Relaxed structures from a DFT study of these cases:
- a 2-atom Sb cluster on Cu(111)
- a single Sb adatom on Cu(111)
- a 3-atom Sb cluster on Cu(111)
- a 4-atom Sb cluster on Cu(111)

They can include metastable forms and reference structures, such as a clean host or a free molecule. Learned potentials proposed many of the starting structures, and made any amorphous part.

A slab (Cu64Sb), relaxed in r2SCAN+rVV10 with the first 32 atoms held:
65
Lattice="10.0709 0 0 5.0354 8.7217 0 0 0 24.7" pbc="T T F"
Cu 1.259 0.727 2
Cu 3.777 0.727 2
Cu 6.294 0.727 2
Cu 8.812 0.727 2
Cu 2.518 2.907 2
Cu 5.035 2.907 2
Cu 7.553 2.907 2
Cu 10.071 2.907 2
Cu 3.777 5.088 2
Cu 6.294 5.088 2
Cu 8.812 5.088 2
Cu 11.33 5.088 2
Cu 5.035 7.268 2
Cu 7.553 7.268 2
Cu 10.071 7.268 2
Cu 12.589 7.268 2
Cu 2.518 1.454 4.056
Cu 5.035 1.454 4.056
Cu 7.553 1.454 4.056
Cu 10.071 1.454 4.056
Cu 3.777 3.634 4.056
Cu 6.294 3.634 4.056
Cu 8.812 3.634 4.056
Cu 11.33 3.634 4.056
Cu 5.035 5.814 4.056
Cu 7.553 5.814 4.056
Cu 10.071 5.814 4.056
Cu 12.589 5.814 4.056
Cu 6.294 7.995 4.056
Cu 8.812 7.995 4.056
Cu 11.33 7.995 4.056
Cu 13.848 7.995 4.056
Cu 2.532 0.006 6.078
Cu 7.568 0.007 6.085
Cu 1.271 2.187 6.079
Cu 3.792 2.187 6.078
Cu 6.317 2.196 6.097
Cu 8.818 2.196 6.097
Cu 2.532 4.37 6.078
Cu 5.05 4.369 6.08
Cu 7.568 4.375 6.089
Cu 10.084 4.369 6.078
Cu 6.314 6.546 6.089
Cu 8.821 6.545 6.09
Cu 3.802 6.552 6.097
Cu 11.333 6.552 6.097
Cu 5.053 8.718 6.097
Cu 10.083 8.718 6.097
Cu 6.311 0.733 8.114
Cu 8.824 0.733 8.114
Cu 1.269 0.753 8.11
Cu 3.797 0.753 8.11
Cu 2.533 2.915 8.106
Cu 5.038 2.902 8.11
Cu 10.099 2.902 8.11
Cu 3.774 5.091 8.11
Cu 6.248 5.06 8.124
Cu 8.891 5.058 8.122
Cu 11.363 5.091 8.11
Cu 7.567 7.35 8.122
Cu 12.603 7.279 8.114
Cu 7.568 2.927 8.161
Cu 5.06 7.27 8.16
Cu 10.075 7.27 8.162
Sb 7.576 5.827 10.121

A slab (Cu64Sb), relaxed in r2SCAN+rVV10 with the first 32 atoms held:
65
Lattice="10.0709 0 0 5.0354 8.7217 0 0 0 24.7" pbc="T T F"
Cu 1.259 0.727 2
Cu 3.777 0.727 2
Cu 6.294 0.727 2
Cu 8.812 0.727 2
Cu 2.518 2.907 2
Cu 5.035 2.907 2
Cu 7.553 2.907 2
Cu 10.071 2.907 2
Cu 3.777 5.088 2
Cu 6.294 5.088 2
Cu 8.812 5.088 2
Cu 11.33 5.088 2
Cu 5.035 7.268 2
Cu 7.553 7.268 2
Cu 10.071 7.268 2
Cu 12.589 7.268 2
Cu 2.518 1.454 4.056
Cu 5.035 1.454 4.056
Cu 7.553 1.454 4.056
Cu 10.071 1.454 4.056
Cu 3.777 3.634 4.056
Cu 6.294 3.634 4.056
Cu 8.812 3.634 4.056
Cu 11.33 3.634 4.056
Cu 5.035 5.814 4.056
Cu 7.553 5.814 4.056
Cu 10.071 5.814 4.056
Cu 12.589 5.814 4.056
Cu 6.294 7.995 4.056
Cu 8.812 7.995 4.056
Cu 11.33 7.995 4.056
Cu 13.848 7.995 4.056
Cu 0.017 0.004 6.084
Cu 2.53 0.004 6.085
Cu 5.045 0.005 6.088
Cu 7.573 0.005 6.088
Cu 1.274 2.174 6.097
Cu 3.788 2.19 6.084
Cu 6.309 2.193 6.088
Cu 8.83 2.19 6.083
Cu 2.545 4.376 6.097
Cu 5.052 4.371 6.085
Cu 7.566 4.372 6.084
Cu 10.073 4.375 6.096
Cu 3.794 6.549 6.084
Cu 6.309 6.549 6.094
Cu 8.822 6.549 6.085
Cu 11.344 6.545 6.083
Cu 3.802 0.747 8.11
Cu 6.309 0.735 8.114
Cu 8.817 0.748 8.11
Cu 2.532 2.916 8.111
Cu 5.045 2.9 8.111
Cu 7.575 2.9 8.11
Cu 10.088 2.916 8.112
Cu 6.31 5.03 8.128
Cu 11.345 5.094 8.111
Cu 4.993 7.309 8.127
Cu 7.625 7.308 8.132
Cu 10.102 7.278 8.11
Cu 12.587 7.279 8.111
Cu 1.274 0.727 8.157
Cu 3.798 5.099 8.158
Cu 8.822 5.099 8.156
Sb 6.3 6.547 10.134

A slab (Cu64Sb), relaxed in RPBE with the first 32 atoms held:
65
Lattice="10.3891 0 0 5.1946 8.9972 0 0 0 25.4805" pbc="T T F"
Cu 1.299 0.75 2.063
Cu 3.896 0.75 2.063
Cu 6.493 0.75 2.063
Cu 9.091 0.75 2.063
Cu 2.598 2.999 2.063
Cu 5.194 2.999 2.063
Cu 7.792 2.999 2.063
Cu 10.389 2.999 2.063
Cu 3.896 5.249 2.063
Cu 6.493 5.249 2.063
Cu 9.091 5.249 2.063
Cu 11.688 5.249 2.063
Cu 5.194 7.498 2.063
Cu 7.792 7.498 2.063
Cu 10.389 7.498 2.063
Cu 12.987 7.498 2.063
Cu 2.598 1.5 4.184
Cu 5.194 1.5 4.184
Cu 7.792 1.5 4.184
Cu 10.389 1.5 4.184
Cu 3.896 3.749 4.184
Cu 6.493 3.749 4.184
Cu 9.091 3.749 4.184
Cu 11.688 3.749 4.184
Cu 5.194 5.998 4.184
Cu 7.792 5.998 4.184
Cu 10.389 5.998 4.184
Cu 12.987 5.998 4.184
Cu 6.493 8.248 4.184
Cu 9.091 8.248 4.184
Cu 11.688 8.248 4.184
Cu 14.286 8.248 4.184
Cu 3.896 2.248 6.261
Cu 11.685 2.248 6.261
Cu 6.5 2.258 6.282
Cu 9.08 2.258 6.282
Cu 5.198 4.501 6.27
Cu 7.79 4.507 6.279
Cu 10.382 4.501 6.269
Cu 12.985 4.5 6.261
Cu 6.5 6.742 6.279
Cu 9.081 6.742 6.279
Cu 3.906 6.75 6.282
Cu 11.673 6.75 6.282
Cu 5.196 8.984 6.282
Cu 7.79 8.991 6.269
Cu 10.384 8.984 6.283
Cu 12.985 8.996 6.27
Cu 6.494 0.747 8.36
Cu 9.086 0.747 8.36
Cu 1.291 0.769 8.354
Cu 3.9 0.769 8.354
Cu 2.595 2.998 8.352
Cu 5.178 2.983 8.354
Cu 7.79 3.008 8.408
Cu 10.402 2.983 8.354
Cu 3.874 5.242 8.354
Cu 6.425 5.209 8.388
Cu 9.155 5.209 8.387
Cu 11.706 5.242 8.354
Cu 5.202 7.492 8.408
Cu 10.378 7.491 8.409
Cu 12.984 7.5 8.36
Cu 7.79 7.574 8.387
Sb 7.792 5.998 10.412

A slab (Cu64Sb), relaxed in PBEsol with the first 32 atoms held:
65
Lattice="10.08 0 0 5.04 8.7295 0 0 0 24.7222" pbc="T T F"
Cu 1.26 0.728 2.002
Cu 3.78 0.728 2.002
Cu 6.3 0.728 2.002
Cu 8.82 0.728 2.002
Cu 2.52 2.91 2.002
Cu 5.04 2.91 2.002
Cu 7.56 2.91 2.002
Cu 10.08 2.91 2.002
Cu 3.78 5.093 2.002
Cu 6.3 5.093 2.002
Cu 8.82 5.093 2.002
Cu 11.34 5.093 2.002
Cu 5.04 7.275 2.002
Cu 7.56 7.275 2.002
Cu 10.08 7.275 2.002
Cu 12.6 7.275 2.002
Cu 2.52 1.455 4.06
Cu 5.04 1.455 4.06
Cu 7.56 1.455 4.06
Cu 10.08 1.455 4.06
Cu 3.78 3.637 4.06
Cu 6.3 3.637 4.06
Cu 8.82 3.637 4.06
Cu 11.34 3.637 4.06
Cu 5.04 5.819 4.06
Cu 7.56 5.819 4.06
Cu 10.08 5.819 4.06
Cu 12.6 5.819 4.06
Cu 6.3 8.002 4.06
Cu 8.82 8.002 4.06
Cu 11.34 8.002 4.06
Cu 13.861 8.002 4.06
Cu 3.777 2.179 6.083
Cu 6.302 2.187 6.102
Cu 8.806 2.187 6.102
Cu 11.333 2.179 6.083
Cu 5.035 4.362 6.084
Cu 7.554 4.368 6.095
Cu 10.075 4.362 6.083
Cu 12.595 4.364 6.083
Cu 3.785 6.548 6.102
Cu 6.3 6.541 6.095
Cu 8.809 6.541 6.095
Cu 11.324 6.548 6.102
Cu 5.037 8.716 6.102
Cu 7.554 8.727 6.083
Cu 10.072 8.716 6.102
Cu 12.594 8.727 6.09
Cu 1.249 0.743 8.115
Cu 3.78 0.743 8.116
Cu 6.297 0.723 8.119
Cu 8.812 0.723 8.119
Cu 2.515 2.907 8.11
Cu 5.022 2.893 8.116
Cu 10.088 2.893 8.115
Cu 3.756 5.085 8.115
Cu 6.23 5.052 8.129
Cu 8.88 5.051 8.127
Cu 11.353 5.085 8.115
Cu 7.554 7.348 8.127
Cu 12.594 7.275 8.119
Cu 7.555 2.918 8.167
Cu 5.045 7.266 8.166
Cu 10.064 7.266 8.167
Sb 7.557 5.818 10.116

A slab (Cu64Sb2), relaxed in r2SCAN+rVV10 with the first 32 atoms held:
66
Lattice="10.0709 0 0 5.0354 8.7217 0 0 0 24.7" pbc="T T F"
Cu 1.259 0.727 2
Cu 3.777 0.727 2
Cu 6.294 0.727 2
Cu 8.812 0.727 2
Cu 2.518 2.907 2
Cu 5.035 2.907 2
Cu 7.553 2.907 2
Cu 10.071 2.907 2
Cu 3.777 5.088 2
Cu 6.294 5.088 2
Cu 8.812 5.088 2
Cu 11.33 5.088 2
Cu 5.035 7.268 2
Cu 7.553 7.268 2
Cu 10.071 7.268 2
Cu 12.589 7.268 2
Cu 2.518 1.454 4.056
Cu 5.035 1.454 4.056
Cu 7.553 1.454 4.056
Cu 10.071 1.454 4.056
Cu 3.777 3.634 4.056
Cu 6.294 3.634 4.056
Cu 8.812 3.634 4.056
Cu 11.33 3.634 4.056
Cu 5.035 5.814 4.056
Cu 7.553 5.814 4.056
Cu 10.071 5.814 4.056
Cu 12.589 5.814 4.056
Cu 6.294 7.995 4.056
Cu 8.812 7.995 4.056
Cu 11.33 7.995 4.056
Cu 13.848 7.995 4.056
Cu 0.012 0.007 6.074
Cu 2.533 0.007 6.074
Cu 5.037 0.013 6.104
Cu 7.58 0.013 6.104
Cu 1.273 2.195 6.082
Cu 3.783 2.182 6.097
Cu 6.309 2.187 6.086
Cu 8.834 2.182 6.097
Cu 2.532 4.366 6.085
Cu 5.05 4.372 6.096
Cu 7.568 4.372 6.096
Cu 10.085 4.366 6.085
Cu 3.793 6.55 6.088
Cu 11.344 6.543 6.087
Cu 6.309 6.561 6.096
Cu 8.824 6.55 6.087
Cu 1.274 0.739 8.063
Cu 6.31 0.733 8.122
Cu 2.578 2.938 8.138
Cu 5.062 2.91 8.121
Cu 7.557 2.91 8.12
Cu 10.041 2.938 8.137
Cu 3.793 5.092 8.111
Cu 6.309 5.085 8.127
Cu 8.826 5.093 8.111
Cu 11.345 5.1 8.122
Cu 5.006 7.249 8.139
Cu 7.614 7.248 8.14
Cu 10.098 7.272 8.118
Cu 12.592 7.272 8.118
Cu 3.794 0.728 8.172
Cu 8.825 0.728 8.172
Sb 11.342 2.23 10.224
Sb 6.311 8.01 10.22

A slab (Cu64Sb2, net moment 0.3 μB), relaxed in r2SCAN+rVV10 with the first 32 atoms held:
66
Lattice="10.0709 0 0 5.0354 8.7217 0 0 0 24.7" pbc="T T F"
Cu 1.259 0.727 2
Cu 3.777 0.727 2
Cu 6.294 0.727 2
Cu 8.812 0.727 2
Cu 2.518 2.907 2
Cu 5.035 2.907 2
Cu 7.553 2.907 2
Cu 10.071 2.907 2
Cu 3.777 5.088 2
Cu 6.294 5.088 2
Cu 8.812 5.088 2
Cu 11.33 5.088 2
Cu 5.035 7.268 2
Cu 7.553 7.268 2
Cu 10.071 7.268 2
Cu 12.589 7.268 2
Cu 2.518 1.454 4.056
Cu 5.035 1.454 4.056
Cu 7.553 1.454 4.056
Cu 10.071 1.454 4.056
Cu 3.777 3.634 4.056
Cu 6.294 3.634 4.056
Cu 8.812 3.634 4.056
Cu 11.33 3.634 4.056
Cu 5.035 5.814 4.056
Cu 7.553 5.814 4.056
Cu 10.071 5.814 4.056
Cu 12.589 5.814 4.056
Cu 6.294 7.995 4.056
Cu 8.812 7.995 4.056
Cu 11.33 7.995 4.056
Cu 13.848 7.995 4.056
Cu 2.518 0 6.078
Cu 5.034 0 6.078
Cu 7.554 0.004 6.09
Cu 10.068 0.004 6.09
Cu 3.776 2.179 6.078
Cu 6.299 2.183 6.089
Cu 8.811 2.186 6.088
Cu 11.324 2.183 6.089
Cu 5.039 4.36 6.091
Cu 7.557 4.357 6.088
Cu 10.065 4.357 6.088
Cu 12.583 4.36 6.091
Cu 3.776 6.541 6.088
Cu 6.296 6.537 6.09
Cu 8.811 6.535 6.088
Cu 11.326 6.537 6.09
Cu 1.268 0.715 8.11
Cu 3.776 0.726 8.108
Cu 6.283 0.715 8.111
Cu 8.811 0.716 8.128
Cu 2.532 2.903 8.111
Cu 5.019 2.903 8.111
Cu 7.507 2.881 8.129
Cu 10.115 2.881 8.127
Cu 3.775 5.09 8.114
Cu 6.285 5.092 8.129
Cu 8.811 5.139 8.126
Cu 11.336 5.092 8.129
Cu 5.032 7.266 8.114
Cu 7.548 7.282 8.11
Cu 10.074 7.282 8.111
Cu 12.589 7.266 8.114
Sb 8.811 3.633 10.205
Sb 8.88 3.726 12.767

A slab (Cu64Sb2, net moment 0.3 μB), relaxed in r2SCAN+rVV10 with the first 32 atoms held:
66
Lattice="10.0709 0 0 5.0354 8.7217 0 0 0 24.7" pbc="T T F"
Cu 1.259 0.727 2
Cu 3.777 0.727 2
Cu 6.294 0.727 2
Cu 8.812 0.727 2
Cu 2.518 2.907 2
Cu 5.035 2.907 2
Cu 7.553 2.907 2
Cu 10.071 2.907 2
Cu 3.777 5.088 2
Cu 6.294 5.088 2
Cu 8.812 5.088 2
Cu 11.33 5.088 2
Cu 5.035 7.268 2
Cu 7.553 7.268 2
Cu 10.071 7.268 2
Cu 12.589 7.268 2
Cu 2.518 1.454 4.056
Cu 5.035 1.454 4.056
Cu 7.553 1.454 4.056
Cu 10.071 1.454 4.056
Cu 3.777 3.634 4.056
Cu 6.294 3.634 4.056
Cu 8.812 3.634 4.056
Cu 11.33 3.634 4.056
Cu 5.035 5.814 4.056
Cu 7.553 5.814 4.056
Cu 10.071 5.814 4.056
Cu 12.589 5.814 4.056
Cu 6.294 7.995 4.056
Cu 8.812 7.995 4.056
Cu 11.33 7.995 4.056
Cu 13.848 7.995 4.056
Cu 2.524 -0.001 6.091
Cu 5.034 -0.001 6.08
Cu 7.545 -0.001 6.091
Cu 1.259 2.179 6.087
Cu 3.779 2.174 6.091
Cu 6.29 2.174 6.091
Cu 8.81 2.179 6.087
Cu 2.519 4.361 6.082
Cu 5.035 4.357 6.087
Cu 7.55 4.361 6.082
Cu 10.07 4.362 6.087
Cu 6.296 6.543 6.087
Cu 8.815 6.547 6.091
Cu 11.325 6.547 6.091
Cu 13.843 6.543 6.087
Cu 5.035 8.719 6.082
Cu 1.243 0.729 8.112
Cu 8.826 0.729 8.112
Cu 3.732 0.752 8.129
Cu 6.337 0.752 8.129
Cu 2.507 2.918 8.112
Cu 5.034 2.916 8.126
Cu 7.562 2.918 8.112
Cu 10.07 2.907 8.114
Cu 3.777 5.088 8.112
Cu 6.291 5.088 8.112
Cu 8.806 5.073 8.112
Cu 11.334 5.073 8.112
Cu 10.07 7.217 8.13
Cu 5.034 7.265 8.112
Cu 7.543 7.263 8.125
Cu 12.596 7.263 8.125
Sb 10.068 8.716 10.21
Sb 5.102 0.109 12.767

A slab (Cu64Sb2), relaxed in RPBE with the first 32 atoms held:
66
Lattice="10.3891 0 0 5.1946 8.9972 0 0 0 25.4805" pbc="T T F"
Cu 1.299 0.75 2.063
Cu 3.896 0.75 2.063
Cu 6.493 0.75 2.063
Cu 9.091 0.75 2.063
Cu 2.598 2.999 2.063
Cu 5.194 2.999 2.063
Cu 7.792 2.999 2.063
Cu 10.389 2.999 2.063
Cu 3.896 5.249 2.063
Cu 6.493 5.249 2.063
Cu 9.091 5.249 2.063
Cu 11.688 5.249 2.063
Cu 5.194 7.498 2.063
Cu 7.792 7.498 2.063
Cu 10.389 7.498 2.063
Cu 12.987 7.498 2.063
Cu 2.598 1.5 4.184
Cu 5.194 1.5 4.184
Cu 7.792 1.5 4.184
Cu 10.389 1.5 4.184
Cu 3.896 3.749 4.184
Cu 6.493 3.749 4.184
Cu 9.091 3.749 4.184
Cu 11.688 3.749 4.184
Cu 5.194 5.998 4.184
Cu 7.792 5.998 4.184
Cu 10.389 5.998 4.184
Cu 12.987 5.998 4.184
Cu 6.493 8.248 4.184
Cu 9.091 8.248 4.184
Cu 11.688 8.248 4.184
Cu 14.286 8.248 4.184
Cu 5.179 0.005 6.289
Cu 7.805 0.005 6.289
Cu 3.882 2.242 6.287
Cu 6.492 2.247 6.269
Cu 9.101 2.242 6.286
Cu 11.686 2.253 6.269
Cu 2.595 4.491 6.272
Cu 5.193 4.5 6.278
Cu 7.791 4.5 6.277
Cu 10.388 4.491 6.272
Cu 3.901 6.75 6.276
Cu 9.082 6.75 6.276
Cu 11.686 6.74 6.268
Cu 6.492 6.761 6.286
Cu 5.193 8.994 6.261
Cu 7.791 8.994 6.261
Cu 1.297 0.749 8.304
Cu 3.9 0.74 8.421
Cu 6.492 0.746 8.367
Cu 9.084 0.74 8.421
Cu 2.638 3.019 8.401
Cu 5.203 2.991 8.363
Cu 7.78 2.991 8.363
Cu 10.345 3.019 8.4
Cu 3.896 5.242 8.35
Cu 6.492 5.229 8.366
Cu 9.087 5.242 8.35
Cu 11.686 5.256 8.362
Cu 5.147 7.467 8.403
Cu 7.836 7.467 8.403
Cu 10.399 7.492 8.36
Cu 12.973 7.492 8.36
Sb 11.685 2.249 10.522
Sb 6.491 8.284 10.517

A slab (Cu64Sb2), relaxed in PBEsol with the first 32 atoms held:
66
Lattice="10.08 0 0 5.04 8.7295 0 0 0 24.7222" pbc="T T F"
Cu 1.26 0.728 2.002
Cu 3.78 0.728 2.002
Cu 6.3 0.728 2.002
Cu 8.82 0.728 2.002
Cu 2.52 2.91 2.002
Cu 5.04 2.91 2.002
Cu 7.56 2.91 2.002
Cu 10.08 2.91 2.002
Cu 3.78 5.093 2.002
Cu 6.3 5.093 2.002
Cu 8.82 5.093 2.002
Cu 11.34 5.093 2.002
Cu 5.04 7.275 2.002
Cu 7.56 7.275 2.002
Cu 10.08 7.275 2.002
Cu 12.6 7.275 2.002
Cu 2.52 1.455 4.06
Cu 5.04 1.455 4.06
Cu 7.56 1.455 4.06
Cu 10.08 1.455 4.06
Cu 3.78 3.637 4.06
Cu 6.3 3.637 4.06
Cu 8.82 3.637 4.06
Cu 11.34 3.637 4.06
Cu 5.04 5.819 4.06
Cu 7.56 5.819 4.06
Cu 10.08 5.819 4.06
Cu 12.6 5.819 4.06
Cu 6.3 8.002 4.06
Cu 8.82 8.002 4.06
Cu 11.34 8.002 4.06
Cu 13.861 8.002 4.06
Cu 5.022 0.003 6.109
Cu 7.567 0.003 6.109
Cu 3.767 2.173 6.102
Cu 6.295 2.179 6.091
Cu 8.822 2.173 6.102
Cu 11.335 2.188 6.086
Cu 5.035 4.366 6.1
Cu 7.554 4.366 6.1
Cu 10.075 4.36 6.09
Cu 12.595 4.36 6.09
Cu 8.813 6.545 6.091
Cu 11.335 6.538 6.092
Cu 13.857 6.545 6.092
Cu 6.295 6.556 6.102
Cu 7.557 8.725 6.078
Cu 15.112 8.725 6.078
Cu 1.255 0.728 8.062
Cu 6.295 0.723 8.127
Cu 2.561 2.931 8.144
Cu 5.046 2.902 8.125
Cu 7.543 2.902 8.125
Cu 10.028 2.931 8.144
Cu 3.776 5.086 8.117
Cu 6.295 5.078 8.133
Cu 8.813 5.086 8.117
Cu 11.335 5.093 8.129
Cu 4.988 7.242 8.146
Cu 7.601 7.242 8.146
Cu 10.086 7.269 8.123
Cu 12.583 7.269 8.123
Cu 3.774 0.718 8.181
Cu 8.815 0.718 8.181
Sb 11.334 2.21 10.22
Sb 6.294 8.015 10.215

A slab (Cu64Sb2), relaxed in RPBE with the first 32 atoms held:
66
Lattice="10.3891 0 0 5.1946 8.9972 0 0 0 25.4805" pbc="T T F"
Cu 1.299 0.75 2.063
Cu 3.896 0.75 2.063
Cu 6.493 0.75 2.063
Cu 9.091 0.75 2.063
Cu 2.598 2.999 2.063
Cu 5.194 2.999 2.063
Cu 7.792 2.999 2.063
Cu 10.389 2.999 2.063
Cu 3.896 5.249 2.063
Cu 6.493 5.249 2.063
Cu 9.091 5.249 2.063
Cu 11.688 5.249 2.063
Cu 5.194 7.498 2.063
Cu 7.792 7.498 2.063
Cu 10.389 7.498 2.063
Cu 12.987 7.498 2.063
Cu 2.598 1.5 4.184
Cu 5.194 1.5 4.184
Cu 7.792 1.5 4.184
Cu 10.389 1.5 4.184
Cu 3.896 3.749 4.184
Cu 6.493 3.749 4.184
Cu 9.091 3.749 4.184
Cu 11.688 3.749 4.184
Cu 5.194 5.998 4.184
Cu 7.792 5.998 4.184
Cu 10.389 5.998 4.184
Cu 12.987 5.998 4.184
Cu 6.493 8.248 4.184
Cu 9.091 8.248 4.184
Cu 11.688 8.248 4.184
Cu 14.286 8.248 4.184
Cu 2.598 0.001 6.261
Cu 5.194 0.001 6.261
Cu 7.794 0.004 6.272
Cu 10.388 0.004 6.272
Cu 3.896 2.249 6.261
Cu 6.503 2.255 6.277
Cu 9.091 2.258 6.278
Cu 11.678 2.255 6.277
Cu 5.199 4.498 6.272
Cu 7.799 4.494 6.278
Cu 10.382 4.494 6.278
Cu 12.983 4.498 6.272
Cu 3.896 6.748 6.271
Cu 6.496 6.745 6.272
Cu 9.091 6.737 6.276
Cu 11.686 6.745 6.272
Cu 1.309 0.739 8.352
Cu 3.896 0.75 8.351
Cu 6.483 0.739 8.353
Cu 9.091 0.736 8.367
Cu 2.612 2.996 8.353
Cu 5.18 2.996 8.353
Cu 7.749 2.974 8.389
Cu 10.432 2.974 8.388
Cu 3.896 5.251 8.356
Cu 6.482 5.255 8.368
Cu 9.091 5.298 8.387
Cu 11.698 5.254 8.368
Cu 5.192 7.496 8.356
Cu 7.787 7.512 8.352
Cu 10.394 7.512 8.352
Cu 12.989 7.496 8.356
Sb 9.09 3.748 10.536
Sb 9.144 3.835 13.121

A slab (Cu64Sb2), relaxed in PBEsol with the first 32 atoms held:
66
Lattice="10.08 0 0 5.04 8.7295 0 0 0 24.7222" pbc="T T F"
Cu 1.26 0.728 2.002
Cu 3.78 0.728 2.002
Cu 6.3 0.728 2.002
Cu 8.82 0.728 2.002
Cu 2.52 2.91 2.002
Cu 5.04 2.91 2.002
Cu 7.56 2.91 2.002
Cu 10.08 2.91 2.002
Cu 3.78 5.093 2.002
Cu 6.3 5.093 2.002
Cu 8.82 5.093 2.002
Cu 11.34 5.093 2.002
Cu 5.04 7.275 2.002
Cu 7.56 7.275 2.002
Cu 10.08 7.275 2.002
Cu 12.6 7.275 2.002
Cu 2.52 1.455 4.06
Cu 5.04 1.455 4.06
Cu 7.56 1.455 4.06
Cu 10.08 1.455 4.06
Cu 3.78 3.637 4.06
Cu 6.3 3.637 4.06
Cu 8.82 3.637 4.06
Cu 11.34 3.637 4.06
Cu 5.04 5.819 4.06
Cu 7.56 5.819 4.06
Cu 10.08 5.819 4.06
Cu 12.6 5.819 4.06
Cu 6.3 8.002 4.06
Cu 8.82 8.002 4.06
Cu 11.34 8.002 4.06
Cu 13.861 8.002 4.06
Cu 2.521 0 6.082
Cu 5.039 0 6.082
Cu 7.562 0.004 6.094
Cu 10.078 0.004 6.094
Cu 3.78 2.182 6.082
Cu 6.306 2.186 6.094
Cu 8.82 2.188 6.094
Cu 11.334 2.186 6.093
Cu 5.044 4.364 6.094
Cu 7.565 4.361 6.094
Cu 10.075 4.361 6.094
Cu 12.596 4.364 6.094
Cu 3.78 6.547 6.092
Cu 6.302 6.544 6.094
Cu 8.82 6.541 6.093
Cu 11.338 6.543 6.094
Cu 1.27 0.717 8.115
Cu 3.78 0.727 8.111
Cu 6.29 0.717 8.115
Cu 8.82 0.717 8.132
Cu 2.534 2.907 8.115
Cu 5.026 2.907 8.115
Cu 7.516 2.885 8.136
Cu 10.123 2.885 8.135
Cu 3.78 5.095 8.118
Cu 6.291 5.097 8.133
Cu 8.82 5.142 8.134
Cu 11.348 5.097 8.133
Cu 5.038 7.273 8.117
Cu 7.555 7.289 8.114
Cu 10.084 7.289 8.114
Cu 12.602 7.273 8.117
Sb 8.82 3.637 10.215
Sb 8.88 3.72 12.758

A slab (Cu64Sb3), relaxed in r2SCAN+rVV10 with the first 32 atoms held:
67
Lattice="10.0709 0 0 5.0354 8.7217 0 0 0 24.7" pbc="T T F"
Cu 1.259 0.727 2
Cu 3.777 0.727 2
Cu 6.294 0.727 2
Cu 8.812 0.727 2
Cu 2.518 2.907 2
Cu 5.035 2.907 2
Cu 7.553 2.907 2
Cu 10.071 2.907 2
Cu 3.777 5.088 2
Cu 6.294 5.088 2
Cu 8.812 5.088 2
Cu 11.33 5.088 2
Cu 5.035 7.268 2
Cu 7.553 7.268 2
Cu 10.071 7.268 2
Cu 12.589 7.268 2
Cu 2.518 1.454 4.056
Cu 5.035 1.454 4.056
Cu 7.553 1.454 4.056
Cu 10.071 1.454 4.056
Cu 3.777 3.634 4.056
Cu 6.294 3.634 4.056
Cu 8.812 3.634 4.056
Cu 11.33 3.634 4.056
Cu 5.035 5.814 4.056
Cu 7.553 5.814 4.056
Cu 10.071 5.814 4.056
Cu 12.589 5.814 4.056
Cu 6.294 7.995 4.056
Cu 8.812 7.995 4.056
Cu 11.33 7.995 4.056
Cu 13.848 7.995 4.056
Cu 0.009 0.014 6.106
Cu 2.529 0.007 6.08
Cu 5.049 0.001 6.093
Cu 7.574 0.002 6.108
Cu 1.273 2.196 6.095
Cu 3.772 2.197 6.108
Cu 6.312 2.189 6.094
Cu 8.824 2.182 6.078
Cu 2.523 4.361 6.095
Cu 5.046 4.369 6.081
Cu 7.569 4.362 6.089
Cu 10.078 4.37 6.08
Cu 8.832 6.547 6.09
Cu 13.85 6.548 6.107
Cu 6.296 6.554 6.104
Cu 11.346 6.551 6.077
Cu 1.337 0.718 8.127
Cu 3.804 0.736 8.123
Cu 6.294 0.742 8.119
Cu 5.055 2.903 8.123
Cu 7.549 2.908 8.137
Cu 10.064 2.934 8.095
Cu 3.835 5.048 8.128
Cu 6.307 5.094 8.11
Cu 8.776 5.124 8.129
Cu 11.316 5.106 8.095
Cu 5.05 7.275 8.149
Cu 7.567 7.278 8.109
Cu 10.081 7.295 8.137
Cu 8.794 0.732 8.17
Cu 2.534 2.914 8.205
Cu 12.589 7.307 8.17
Sb 10.204 1.458 10.229
Sb 12.661 5.726 10.229
Sb 9.981 4.426 10.313

A slab (Cu64Sb3), relaxed in r2SCAN+rVV10 with the first 32 atoms held:
67
Lattice="10.0709 0 0 5.0354 8.7217 0 0 0 24.7" pbc="T T F"
Cu 1.259 0.727 2
Cu 3.777 0.727 2
Cu 6.294 0.727 2
Cu 8.812 0.727 2
Cu 2.518 2.907 2
Cu 5.035 2.907 2
Cu 7.553 2.907 2
Cu 10.071 2.907 2
Cu 3.777 5.088 2
Cu 6.294 5.088 2
Cu 8.812 5.088 2
Cu 11.33 5.088 2
Cu 5.035 7.268 2
Cu 7.553 7.268 2
Cu 10.071 7.268 2
Cu 12.589 7.268 2
Cu 2.518 1.454 4.056
Cu 5.035 1.454 4.056
Cu 7.553 1.454 4.056
Cu 10.071 1.454 4.056
Cu 3.777 3.634 4.056
Cu 6.294 3.634 4.056
Cu 8.812 3.634 4.056
Cu 11.33 3.634 4.056
Cu 5.035 5.814 4.056
Cu 7.553 5.814 4.056
Cu 10.071 5.814 4.056
Cu 12.589 5.814 4.056
Cu 6.294 7.995 4.056
Cu 8.812 7.995 4.056
Cu 11.33 7.995 4.056
Cu 13.848 7.995 4.056
Cu 0.01 0.01 6.08
Cu 2.526 0.004 6.086
Cu 5.049 0.004 6.086
Cu 7.565 0.009 6.08
Cu 3.788 2.189 6.086
Cu 6.318 2.194 6.1
Cu 8.823 2.199 6.109
Cu 11.327 2.193 6.1
Cu 2.525 4.365 6.08
Cu 5.05 4.366 6.08
Cu 7.576 4.36 6.109
Cu 10.071 4.36 6.109
Cu 3.788 6.547 6.095
Cu 6.308 6.544 6.079
Cu 8.823 6.531 6.1
Cu 11.338 6.544 6.08
Cu 1.283 0.716 8.118
Cu 3.789 0.733 8.112
Cu 6.295 0.715 8.118
Cu 8.825 0.695 8.107
Cu 2.551 2.912 8.118
Cu 5.026 2.912 8.118
Cu 3.789 5.099 8.106
Cu 6.274 5.113 8.107
Cu 11.376 5.114 8.107
Cu 5.043 7.272 8.106
Cu 7.556 7.294 8.118
Cu 10.093 7.294 8.117
Cu 12.606 7.272 8.106
Cu 7.53 2.893 8.188
Cu 10.119 2.893 8.192
Cu 8.825 5.135 8.192
Sb 8.817 1.93 10.355
Sb 7.339 4.489 10.355
Sb 10.302 4.494 10.354
